Relaxed structures from a DFT study of these cases:
- a 2-atom Ag cluster on bare InP(110)
- a single Ag adatom on bare InP(110)
- a 3-atom Ag cluster on bare InP(110)
- a 4-atom Ag cluster on bare InP(110)
- a 5-atom Ag cluster on bare InP(110)
- a 6-atom Ag cluster on bare InP(110)

They can include metastable forms and reference structures, such as a clean host or a free molecule. Learned potentials proposed many of the starting structures, and made any amorphous part.

A slab (Ag5In30P30, net moment 1 μB), relaxed in rev-vdW-DF2 with the first 24 atoms held:
65
Lattice="12.4857 0 0 0 11.7716 0 0 0 27.3" pbc="T T F"
P 2.081 1.657 2.001
P 6.243 1.657 2.001
P 10.405 1.657 2.001
P 2.081 7.543 2.001
P 6.243 7.543 2.001
P 10.405 7.543 2.001
In 0 0.414 2.651
In 4.162 0.414 2.651
In 8.324 0.414 2.651
In 0 6.3 2.651
In 4.162 6.3 2.651
In 8.324 6.3 2.651
In 2.081 2.927 4.232
In 6.243 2.927 4.232
In 10.405 2.927 4.232
In 2.081 8.813 4.232
In 6.243 8.813 4.232
In 10.405 8.813 4.232
P 0 4.406 4.312
P 4.162 4.406 4.312
P 8.324 4.406 4.312
P 0 10.292 4.312
P 4.162 10.292 4.312
P 8.324 10.292 4.312
In 0.008 0.009 6.424
In 8.309 0.017 6.416
P 2.101 1.516 6.423
P 6.217 1.521 6.422
P 10.404 1.499 6.397
In 4.165 5.879 6.444
In 8.33 5.88 6.42
In 12.482 5.882 6.417
P 2.081 7.393 6.419
P 6.246 7.396 6.425
P 10.405 7.402 6.43
In 4.161 11.757 6.436
P 0.001 4.287 8.451
P 8.329 4.287 8.457
In 2.032 8.873 8.534
In 6.292 8.871 8.549
In 10.397 8.901 8.549
P 8.328 10.404 8.544
In 2.124 2.868 8.641
In 6.202 2.868 8.645
P 4.162 4.492 8.611
P 4.161 10.312 8.58
P 12.473 10.396 8.563
In 10.41 2.733 8.662
In 0.094 6.115 10.143
In 8.207 6.111 10.153
In 4.164 0.433 10.313
In 4.166 6.392 10.361
In 0.08 0.22 10.639
In 8.248 0.209 10.628
P 10.394 7.279 10.632
P 2.106 1.734 10.942
P 6.231 1.721 10.939
P 1.96 7.649 10.869
P 6.359 7.654 10.897
P 10.417 1.69 10.993
Ag 0.532 9.51 11.929
Ag 7.92 9.501 11.907
Ag 10.327 11.085 12.207
Ag 10.459 8.458 12.723
Ag 11.788 10.148 14.346

A slab (Ag6In30P30), relaxed in r2SCAN+rVV10 with the first 24 atoms held:
66
Lattice="12.4857 0 0 0 11.7716 0 0 0 27.3" pbc="T T F"
P 2.081 1.657 2.001
P 6.243 1.657 2.001
P 10.405 1.657 2.001
P 2.081 7.543 2.001
P 6.243 7.543 2.001
P 10.405 7.543 2.001
In 0 0.414 2.651
In 4.162 0.414 2.651
In 8.324 0.414 2.651
In 0 6.3 2.651
In 4.162 6.3 2.651
In 8.324 6.3 2.651
In 2.081 2.927 4.232
In 6.243 2.927 4.232
In 10.405 2.927 4.232
In 2.081 8.813 4.232
In 6.243 8.813 4.232
In 10.405 8.813 4.232
P 0 4.406 4.312
P 4.162 4.406 4.312
P 8.324 4.406 4.312
P 0 10.292 4.312
P 4.162 10.292 4.312
P 8.324 10.292 4.312
P 6.243 7.352 6.338
In 4.171 0.006 6.383
In 8.339 0.01 6.408
P 2.09 1.509 6.405
P 6.25 1.504 6.381
P 10.429 1.491 6.382
In 4.128 5.912 6.39
In 8.35 5.905 6.391
In 12.477 5.861 6.414
P 2.038 7.394 6.39
P 10.435 7.395 6.393
In 0.018 11.754 6.425
P 4.149 10.15 8.378
P 8.351 10.226 8.423
In 10.347 2.928 8.498
In 2.128 3.023 8.488
In 6.213 3.023 8.461
P 12.462 4.411 8.536
P 4.166 4.542 8.504
P 8.322 4.465 8.468
In 6.287 8.71 8.484
In 2.045 8.739 8.587
In 10.424 8.762 8.578
P 0.004 10.355 8.579
In 4.014 0.225 10.012
In 12.468 0.525 10.241
In 0.014 6.314 10.223
P 6.202 1.337 10.39
In 8.46 6.026 10.518
In 8.371 11.726 10.454
In 4.05 6.023 10.677
P 6.293 7.453 10.703
P 2.176 1.726 10.774
P 10.268 1.662 10.759
P 10.425 7.57 10.842
P 2.067 7.585 10.864
Ag 3.907 3.484 11.729
Ag 8.847 3.568 11.767
Ag 7.306 9.389 11.766
Ag 6.32 5.07 12.012
Ag 6.419 2.476 12.494
Ag 7.826 11.639 13.097

A slab (Ag6In30P30), relaxed in r2SCAN+rVV10 with the first 24 atoms held:
66
Lattice="12.4857 0 0 0 11.7716 0 0 0 27.3" pbc="T T F"
P 2.081 1.657 2.001
P 6.243 1.657 2.001
P 10.405 1.657 2.001
P 2.081 7.543 2.001
P 6.243 7.543 2.001
P 10.405 7.543 2.001
In 0 0.414 2.651
In 4.162 0.414 2.651
In 8.324 0.414 2.651
In 0 6.3 2.651
In 4.162 6.3 2.651
In 8.324 6.3 2.651
In 2.081 2.927 4.232
In 6.243 2.927 4.232
In 10.405 2.927 4.232
In 2.081 8.813 4.232
In 6.243 8.813 4.232
In 10.405 8.813 4.232
P 0 4.406 4.312
P 4.162 4.406 4.312
P 8.324 4.406 4.312
P 0 10.292 4.312
P 4.162 10.292 4.312
P 8.324 10.292 4.312
In 4.168 0.016 6.405
In 8.335 0.001 6.387
P 2.068 1.486 6.375
P 6.261 1.501 6.381
P 10.412 1.519 6.418
In 0.004 5.86 6.416
In 4.15 5.912 6.381
In 8.353 5.906 6.396
P 2.054 7.387 6.387
P 6.252 7.363 6.35
P 10.445 7.391 6.39
In 12.477 11.755 6.425
P 4.173 4.421 8.415
P 4.148 10.225 8.412
P 8.335 10.155 8.389
In 2.123 2.929 8.484
In 6.287 2.996 8.478
In 10.358 3.039 8.506
P 8.314 4.556 8.528
In 6.206 8.693 8.523
In 2.072 8.784 8.543
P 0.029 4.439 8.558
In 10.442 8.736 8.583
P 12.479 10.355 8.581
In 8.455 0.222 10.033
In 0.007 0.53 10.245
In 0.009 6.352 10.254
P 6.248 1.292 10.406
In 4.07 5.95 10.463
In 4.051 11.721 10.455
P 2.193 1.696 10.746
In 8.424 6.052 10.692
P 10.297 1.724 10.784
P 6.159 7.48 10.766
P 2.155 7.577 10.807
P 10.423 7.603 10.873
Ag 4.468 9.125 11.632
Ag 8.614 3.511 11.745
Ag 3.649 3.55 11.796
Ag 6.182 5.085 12.028
Ag 6.098 2.488 12.469
Ag 4.7 11.405 13.036

A slab (Ag6In30P30), relaxed in r2SCAN+rVV10 with the first 24 atoms held:
66
Lattice="12.4857 0 0 0 11.7716 0 0 0 27.3" pbc="T T F"
P 2.081 1.657 2.001
P 6.243 1.657 2.001
P 10.405 1.657 2.001
P 2.081 7.543 2.001
P 6.243 7.543 2.001
P 10.405 7.543 2.001
In 0 0.414 2.651
In 4.162 0.414 2.651
In 8.324 0.414 2.651
In 0 6.3 2.651
In 4.162 6.3 2.651
In 8.324 6.3 2.651
In 2.081 2.927 4.232
In 6.243 2.927 4.232
In 10.405 2.927 4.232
In 2.081 8.813 4.232
In 6.243 8.813 4.232
In 10.405 8.813 4.232
P 0 4.406 4.312
P 4.162 4.406 4.312
P 8.324 4.406 4.312
P 0 10.292 4.312
P 4.162 10.292 4.312
P 8.324 10.292 4.312
In 0.018 0 6.384
In 8.313 0.001 6.383
P 2.096 1.5 6.394
P 6.236 1.501 6.395
P 10.409 1.474 6.365
In 0.009 5.908 6.399
In 4.162 5.884 6.412
In 8.319 5.909 6.398
P 2.097 7.402 6.398
P 6.229 7.399 6.398
P 10.408 7.387 6.36
In 4.166 11.752 6.419
In 10.405 2.961 8.443
P 0.012 10.234 8.43
P 8.314 10.225 8.421
In 2.043 3.001 8.479
In 6.28 3.003 8.48
P 4.162 4.431 8.532
P 8.353 4.472 8.48
P 12.459 4.472 8.481
In 10.408 8.744 8.53
P 4.166 10.302 8.539
In 2.084 8.736 8.615
In 6.245 8.73 8.614
In 0.034 0.317 10.075
In 8.277 0.308 10.069
In 4.157 0.444 10.184
In 4.158 6.327 10.247
In -0.001 5.965 10.617
In 8.318 5.969 10.611
P 10.396 1.518 10.652
P 10.401 7.485 10.702
P 2.019 1.684 10.754
P 6.297 1.682 10.754
P 2.043 7.514 10.841
P 6.275 7.512 10.839
Ag 10.404 3.721 11.708
Ag 0.761 3.58 11.814
Ag 7.558 3.583 11.81
Ag 10.411 7.663 13.179
Ag 9.012 5.378 13.361
Ag 11.797 5.375 13.367

A slab (Ag6In30P30), relaxed in r2SCAN+rVV10 with the first 24 atoms held:
66
Lattice="12.4857 0 0 0 11.7716 0 0 0 27.3" pbc="T T F"
P 2.081 1.657 2.001
P 6.243 1.657 2.001
P 10.405 1.657 2.001
P 2.081 7.543 2.001
P 6.243 7.543 2.001
P 10.405 7.543 2.001
In 0 0.414 2.651
In 4.162 0.414 2.651
In 8.324 0.414 2.651
In 0 6.3 2.651
In 4.162 6.3 2.651
In 8.324 6.3 2.651
In 2.081 2.927 4.232
In 6.243 2.927 4.232
In 10.405 2.927 4.232
In 2.081 8.813 4.232
In 6.243 8.813 4.232
In 10.405 8.813 4.232
P 0 4.406 4.312
P 4.162 4.406 4.312
P 8.324 4.406 4.312
P 0 10.292 4.312
P 4.162 10.292 4.312
P 8.324 10.292 4.312
In 4.164 0.003 6.394
P 2.083 1.496 6.381
P 6.249 1.492 6.382
P 10.408 1.495 6.385
In 4.164 5.881 6.41
In 8.331 5.909 6.402
In 12.483 5.908 6.402
P 2.096 7.394 6.388
P 6.233 7.393 6.386
P 10.409 7.403 6.396
In 8.333 11.766 6.387
In 12.484 11.77 6.385
P 8.34 10.202 8.417
P 12.471 10.214 8.418
In 2.049 2.994 8.458
In 6.279 2.992 8.459
In 10.406 2.995 8.467
P 4.165 4.426 8.531
P 8.339 4.473 8.488
P 12.475 4.472 8.488
P 4.163 10.325 8.496
In 2.089 8.763 8.576
In 6.235 8.759 8.574
In 10.41 8.666 8.655
In 0.046 0.275 10.073
In 8.275 0.267 10.069
In 4.159 0.432 10.158
In 4.158 6.357 10.21
P 10.401 1.487 10.621
In 0.024 6.024 10.57
In 8.289 6.026 10.569
P 6.297 1.645 10.727
P 2.024 1.655 10.728
P 2.061 7.563 10.795
P 6.254 7.567 10.795
P 10.4 7.464 10.864
Ag 0.831 3.589 11.708
Ag 7.484 3.588 11.701
Ag 10.4 3.194 12.285
Ag 8.966 5.319 13.141
Ag 11.833 5.316 13.149
Ag 10.393 4.005 15.003

A slab (Ag6In30P30), relaxed in r2SCAN+rVV10 with the first 24 atoms held:
66
Lattice="12.4857 0 0 0 11.7716 0 0 0 27.3" pbc="T T F"
P 2.081 1.657 2.001
P 6.243 1.657 2.001
P 10.405 1.657 2.001
P 2.081 7.543 2.001
P 6.243 7.543 2.001
P 10.405 7.543 2.001
In 0 0.414 2.651
In 4.162 0.414 2.651
In 8.324 0.414 2.651
In 0 6.3 2.651
In 4.162 6.3 2.651
In 8.324 6.3 2.651
In 2.081 2.927 4.232
In 6.243 2.927 4.232
In 10.405 2.927 4.232
In 2.081 8.813 4.232
In 6.243 8.813 4.232
In 10.405 8.813 4.232
P 0 4.406 4.312
P 4.162 4.406 4.312
P 8.324 4.406 4.312
P 0 10.292 4.312
P 4.162 10.292 4.312
P 8.324 10.292 4.312
P 6.238 7.352 6.338
In 4.164 0.007 6.381
In 8.329 0.011 6.408
P 2.081 1.506 6.406
P 6.241 1.503 6.381
P 10.419 1.488 6.38
In 4.126 5.915 6.388
In 8.346 5.907 6.389
In 12.474 5.86 6.414
P 2.034 7.391 6.388
P 10.431 7.394 6.394
In 0.01 11.755 6.425
P 4.149 10.155 8.378
P 8.351 10.217 8.418
In 10.34 2.929 8.492
In 2.128 3.024 8.487
In 6.204 3.027 8.459
P 12.458 4.405 8.535
P 8.316 4.461 8.462
P 4.16 4.552 8.506
In 6.283 8.708 8.487
In 2.045 8.736 8.583
In 10.425 8.767 8.577
P 0.007 10.354 8.577
In 4.011 0.224 10.015
In 12.463 0.525 10.242
In 0.008 6.312 10.22
P 6.201 1.332 10.382
In 8.373 11.72 10.449
In 8.459 6.021 10.515
In 4.046 6.029 10.676
P 6.294 7.452 10.703
P 2.172 1.722 10.774
P 10.263 1.665 10.751
P 10.42 7.571 10.838
P 2.061 7.581 10.86
Ag 3.9 3.484 11.723
Ag 8.842 3.558 11.769
Ag 7.298 9.392 11.768
Ag 6.315 5.069 12.007
Ag 6.411 2.474 12.486
Ag 7.767 11.666 13.082

A slab (Ag6In30P30), relaxed in r2SCAN+rVV10 with the first 24 atoms held:
66
Lattice="12.4857 0 0 0 11.7716 0 0 0 27.3" pbc="T T F"
P 2.081 1.657 2.001
P 6.243 1.657 2.001
P 10.405 1.657 2.001
P 2.081 7.543 2.001
P 6.243 7.543 2.001
P 10.405 7.543 2.001
In 0 0.414 2.651
In 4.162 0.414 2.651
In 8.324 0.414 2.651
In 0 6.3 2.651
In 4.162 6.3 2.651
In 8.324 6.3 2.651
In 2.081 2.927 4.232
In 6.243 2.927 4.232
In 10.405 2.927 4.232
In 2.081 8.813 4.232
In 6.243 8.813 4.232
In 10.405 8.813 4.232
P 0 4.406 4.312
P 4.162 4.406 4.312
P 8.324 4.406 4.312
P 0 10.292 4.312
P 4.162 10.292 4.312
P 8.324 10.292 4.312
In 4.163 0.033 6.386
In 8.328 0.001 6.388
P 2.059 1.493 6.379
P 6.259 1.508 6.392
P 10.406 1.518 6.417
In 4.157 5.911 6.38
In 8.337 5.912 6.393
In 12.479 5.852 6.417
P 2.043 7.363 6.367
P 6.244 7.376 6.369
P 10.438 7.387 6.391
In 12.474 11.759 6.424
P 4.173 4.429 8.422
P 8.329 10.146 8.384
P 4.125 10.234 8.355
In 2.135 2.921 8.497
In 6.283 3.008 8.495
In 10.37 3.049 8.498
P 8.32 4.55 8.522
In 2.078 8.766 8.505
P 0.043 4.445 8.569
In 6.178 8.709 8.557
In 10.445 8.754 8.571
P 0.004 10.356 8.577
In 8.431 0.229 10.014
In 12.466 0.534 10.242
In 0.018 6.366 10.263
P 6.148 1.175 10.358
In 4.104 5.934 10.492
In 3.835 11.569 10.486
In 8.411 6.111 10.642
P 2.164 1.691 10.774
P 10.274 1.726 10.771
P 6.164 7.52 10.817
P 2.187 7.569 10.781
P 10.435 7.626 10.866
Ag 8.718 3.586 11.745
Ag 4.271 9.104 11.694
Ag 3.744 3.503 11.765
Ag 6.238 5.065 12.011
Ag 6.254 2.46 12.372
Ag 5.694 11.316 12.4

A slab (Ag6In30P30), relaxed in r2SCAN+rVV10 with the first 24 atoms held:
66
Lattice="12.4857 0 0 0 11.7716 0 0 0 27.3" pbc="T T F"
P 2.081 1.657 2.001
P 6.243 1.657 2.001
P 10.405 1.657 2.001
P 2.081 7.543 2.001
P 6.243 7.543 2.001
P 10.405 7.543 2.001
In 0 0.414 2.651
In 4.162 0.414 2.651
In 8.324 0.414 2.651
In 0 6.3 2.651
In 4.162 6.3 2.651
In 8.324 6.3 2.651
In 2.081 2.927 4.232
In 6.243 2.927 4.232
In 10.405 2.927 4.232
In 2.081 8.813 4.232
In 6.243 8.813 4.232
In 10.405 8.813 4.232
P 0 4.406 4.312
P 4.162 4.406 4.312
P 8.324 4.406 4.312
P 0 10.292 4.312
P 4.162 10.292 4.312
P 8.324 10.292 4.312
P 6.239 7.351 6.349
In -0.001 0.003 6.402
In 4.152 0.012 6.397
In 8.326 0.042 6.37
P 2.074 1.527 6.421
P 6.231 1.512 6.382
P 10.418 1.518 6.388
In 0.023 5.877 6.409
In 4.163 5.864 6.413
In 8.334 5.874 6.416
P 2.099 7.381 6.391
P 10.424 7.354 6.355
P 8.319 10.248 8.356
In 6.331 2.958 8.504
In 10.334 3.009 8.483
P 4.196 4.434 8.547
P 8.32 4.525 8.542
P 12.472 4.454 8.544
In 6.279 8.742 8.484
In 10.329 8.703 8.521
In 2.091 8.827 8.519
P 12.445 10.223 8.452
P 4.196 10.277 8.469
In 2.088 2.978 8.57
In 0.131 0.326 10.099
In 4.154 0.394 10.139
In 0.012 6.365 10.215
In 4.102 6.363 10.197
In 8.319 11.756 10.377
P 10.428 1.458 10.523
P 6.312 1.567 10.668
P 10.265 7.389 10.739
P 6.287 7.481 10.706
P 2.106 1.663 10.806
P 2.06 7.65 10.824
In 8.223 5.661 10.946
Ag 9.625 9.493 11.809
Ag 6.939 9.574 11.789
Ag 7.287 3.385 12.074
Ag 9.726 2.304 12.639
Ag 8.342 11.618 13.118
Ag 7.895 2.115 14.531

A slab (Ag6In30P30), relaxed in PBEsol with the first 24 atoms held:
66
Lattice="12.4857 0 0 0 11.7716 0 0 0 27.3" pbc="T T F"
P 2.081 1.657 2.001
P 6.243 1.657 2.001
P 10.405 1.657 2.001
P 2.081 7.543 2.001
P 6.243 7.543 2.001
P 10.405 7.543 2.001
In 0 0.414 2.651
In 4.162 0.414 2.651
In 8.324 0.414 2.651
In 0 6.3 2.651
In 4.162 6.3 2.651
In 8.324 6.3 2.651
In 2.081 2.927 4.232
In 6.243 2.927 4.232
In 10.405 2.927 4.232
In 2.081 8.813 4.232
In 6.243 8.813 4.232
In 10.405 8.813 4.232
P 0 4.406 4.312
P 4.162 4.406 4.312
P 8.324 4.406 4.312
P 0 10.292 4.312
P 4.162 10.292 4.312
P 8.324 10.292 4.312
In 4.165 0.041 6.373
In 8.331 0.004 6.385
P 2.059 1.491 6.369
P 6.264 1.51 6.39
P 10.408 1.523 6.411
In 4.158 5.92 6.367
In 8.342 5.923 6.379
In 12.477 5.86 6.407
P 2.042 7.366 6.36
P 6.247 7.38 6.366
P 10.441 7.397 6.388
In 12.471 11.764 6.417
P 4.127 10.22 8.324
P 4.174 4.421 8.393
P 8.329 10.144 8.377
In 2.128 2.924 8.478
In 6.29 3.009 8.492
In 10.376 3.061 8.483
P 8.322 4.56 8.504
In 2.069 8.774 8.489
P 0.049 4.459 8.558
In 6.182 8.699 8.559
In 10.454 8.763 8.566
P 0.003 10.374 8.577
In 8.435 0.243 9.989
In 12.458 0.579 10.225
In 0.033 6.394 10.237
P 6.132 1.148 10.327
In 4.087 5.934 10.442
In 3.808 11.573 10.429
In 8.418 6.123 10.6
P 2.179 1.719 10.762
P 10.252 1.766 10.758
P 6.142 7.507 10.828
P 2.215 7.603 10.774
P 10.439 7.632 10.859
Ag 4.285 9.098 11.611
Ag 3.766 3.486 11.68
Ag 8.693 3.577 11.661
Ag 6.234 5.055 11.916
Ag 6.253 2.456 12.294
Ag 5.654 11.332 12.34

A slab (Ag6In30P30), relaxed in rev-vdW-DF2 with the first 24 atoms held:
66
Lattice="12.4857 0 0 0 11.7716 0 0 0 27.3" pbc="T T F"
P 2.081 1.657 2.001
P 6.243 1.657 2.001
P 10.405 1.657 2.001
P 2.081 7.543 2.001
P 6.243 7.543 2.001
P 10.405 7.543 2.001
In 0 0.414 2.651
In 4.162 0.414 2.651
In 8.324 0.414 2.651
In 0 6.3 2.651
In 4.162 6.3 2.651
In 8.324 6.3 2.651
In 2.081 2.927 4.232
In 6.243 2.927 4.232
In 10.405 2.927 4.232
In 2.081 8.813 4.232
In 6.243 8.813 4.232
In 10.405 8.813 4.232
P 0 4.406 4.312
P 4.162 4.406 4.312
P 8.324 4.406 4.312
P 0 10.292 4.312
P 4.162 10.292 4.312
P 8.324 10.292 4.312
In 4.164 0.025 6.418
P 2.06 1.502 6.407
P 6.261 1.52 6.425
P 10.407 1.531 6.446
In 12.478 5.841 6.449
In 4.158 5.899 6.41
In 8.339 5.902 6.425
P 2.045 7.368 6.393
P 6.246 7.384 6.398
P 10.44 7.394 6.419
In 8.33 11.77 6.418
In 12.472 11.754 6.454
P 8.326 10.145 8.433
P 4.126 10.238 8.423
P 4.175 4.431 8.483
In 2.135 2.904 8.564
In 6.294 3.002 8.563
In 10.367 3.037 8.566
P 0.045 4.45 8.63
P 8.324 4.573 8.597
In 6.175 8.689 8.621
In 10.452 8.743 8.628
In 2.077 8.752 8.56
P 0.006 10.36 8.63
In 8.428 0.206 10.118
In 12.461 0.522 10.359
In 0.011 6.361 10.371
P 6.134 1.172 10.458
In 4.101 5.929 10.569
In 3.825 11.569 10.571
In 8.423 6.127 10.735
P 2.171 1.719 10.884
P 10.258 1.746 10.879
P 6.155 7.546 10.93
P 2.198 7.596 10.877
P 10.436 7.675 10.976
Ag 4.249 9.1 11.824
Ag 3.718 3.525 11.927
Ag 8.752 3.608 11.901
Ag 6.24 5.087 12.135
Ag 6.261 2.457 12.488
Ag 5.667 11.327 12.551

A slab (Ag6In30P30), relaxed in PBEsol with the first 24 atoms held:
66
Lattice="12.4857 0 0 0 11.7716 0 0 0 27.3" pbc="T T F"
P 2.081 1.657 2.001
P 6.243 1.657 2.001
P 10.405 1.657 2.001
P 2.081 7.543 2.001
P 6.243 7.543 2.001
P 10.405 7.543 2.001
In 0 0.414 2.651
In 4.162 0.414 2.651
In 8.324 0.414 2.651
In 0 6.3 2.651
In 4.162 6.3 2.651
In 8.324 6.3 2.651
In 2.081 2.927 4.232
In 6.243 2.927 4.232
In 10.405 2.927 4.232
In 2.081 8.813 4.232
In 6.243 8.813 4.232
In 10.405 8.813 4.232
P 0 4.406 4.312
P 4.162 4.406 4.312
P 8.324 4.406 4.312
P 0 10.292 4.312
P 4.162 10.292 4.312
P 8.324 10.292 4.312
P 6.235 7.349 6.34
P 10.422 7.354 6.348
In 4.147 0.021 6.389
In 8.323 0.05 6.358
In 12.484 0.01 6.393
P 2.07 1.534 6.415
P 6.227 1.514 6.376
P 10.415 1.519 6.383
In 0.022 5.882 6.401
In 4.159 5.87 6.405
In 8.332 5.879 6.406
P 2.096 7.383 6.383
P 8.314 10.236 8.327
P 12.444 10.216 8.431
In 6.33 2.961 8.493
In 10.334 3.011 8.471
P 4.199 4.442 8.535
P 8.32 4.528 8.528
P 12.469 4.453 8.53
In 6.269 8.741 8.47
In 10.329 8.702 8.511
In 2.093 8.833 8.503
P 4.197 10.285 8.456
In 2.09 2.986 8.558
In 0.145 0.328 10.062
In 4.165 0.412 10.111
In 0.008 6.381 10.182
In 4.096 6.383 10.167
In 8.319 11.752 10.328
P 10.432 1.444 10.495
P 6.329 1.574 10.66
P 10.249 7.388 10.726
P 6.29 7.488 10.695
P 2.111 1.669 10.784
P 2.054 7.664 10.804
In 8.213 5.66 10.917
Ag 6.941 9.567 11.74
Ag 9.61 9.478 11.759
Ag 7.312 3.37 12.032
Ag 9.723 2.26 12.586
Ag 8.336 11.599 13.058
Ag 7.903 2.09 14.468

A slab (Ag6In30P30), relaxed in rev-vdW-DF2 with the first 24 atoms held:
66
Lattice="12.4857 0 0 0 11.7716 0 0 0 27.3" pbc="T T F"
P 2.081 1.657 2.001
P 6.243 1.657 2.001
P 10.405 1.657 2.001
P 2.081 7.543 2.001
P 6.243 7.543 2.001
P 10.405 7.543 2.001
In 0 0.414 2.651
In 4.162 0.414 2.651
In 8.324 0.414 2.651
In 0 6.3 2.651
In 4.162 6.3 2.651
In 8.324 6.3 2.651
In 2.081 2.927 4.232
In 6.243 2.927 4.232
In 10.405 2.927 4.232
In 2.081 8.813 4.232
In 6.243 8.813 4.232
In 10.405 8.813 4.232
P 0 4.406 4.312
P 4.162 4.406 4.312
P 8.324 4.406 4.312
P 0 10.292 4.312
P 4.162 10.292 4.312
P 8.324 10.292 4.312
In 4.147 0.007 6.427
In 8.323 0.032 6.402
P 2.071 1.536 6.449
P 6.228 1.519 6.408
P 10.414 1.525 6.416
In 0.022 5.868 6.44
In 4.159 5.854 6.444
In 8.33 5.86 6.448
P 2.096 7.387 6.418
P 6.235 7.354 6.374
P 10.419 7.357 6.381
In 12.484 11.768 6.433
P 8.316 10.246 8.418
In 10.326 3.001 8.539
In 6.274 8.723 8.54
P 12.441 10.216 8.501
P 4.196 10.282 8.522
In 6.335 2.941 8.563
In 2.089 2.956 8.636
P 4.197 4.435 8.603
P 12.473 4.448 8.596
P 8.315 4.541 8.615
In 10.325 8.681 8.58
In 2.092 8.81 8.578
In 0.138 0.299 10.2
In 4.155 0.375 10.25
In 0.022 6.348 10.314
In 4.094 6.352 10.3
In 8.319 11.741 10.468
P 10.425 1.46 10.61
P 6.322 1.579 10.767
P 10.253 7.386 10.826
P 6.297 7.49 10.794
P 2.104 1.678 10.921
P 2.058 7.68 10.933
In 8.218 5.642 11.059
Ag 9.642 9.478 11.941
Ag 6.92 9.567 11.928
Ag 7.271 3.371 12.224
Ag 9.764 2.317 12.745
Ag 8.351 11.615 13.244
Ag 7.957 2.13 14.699
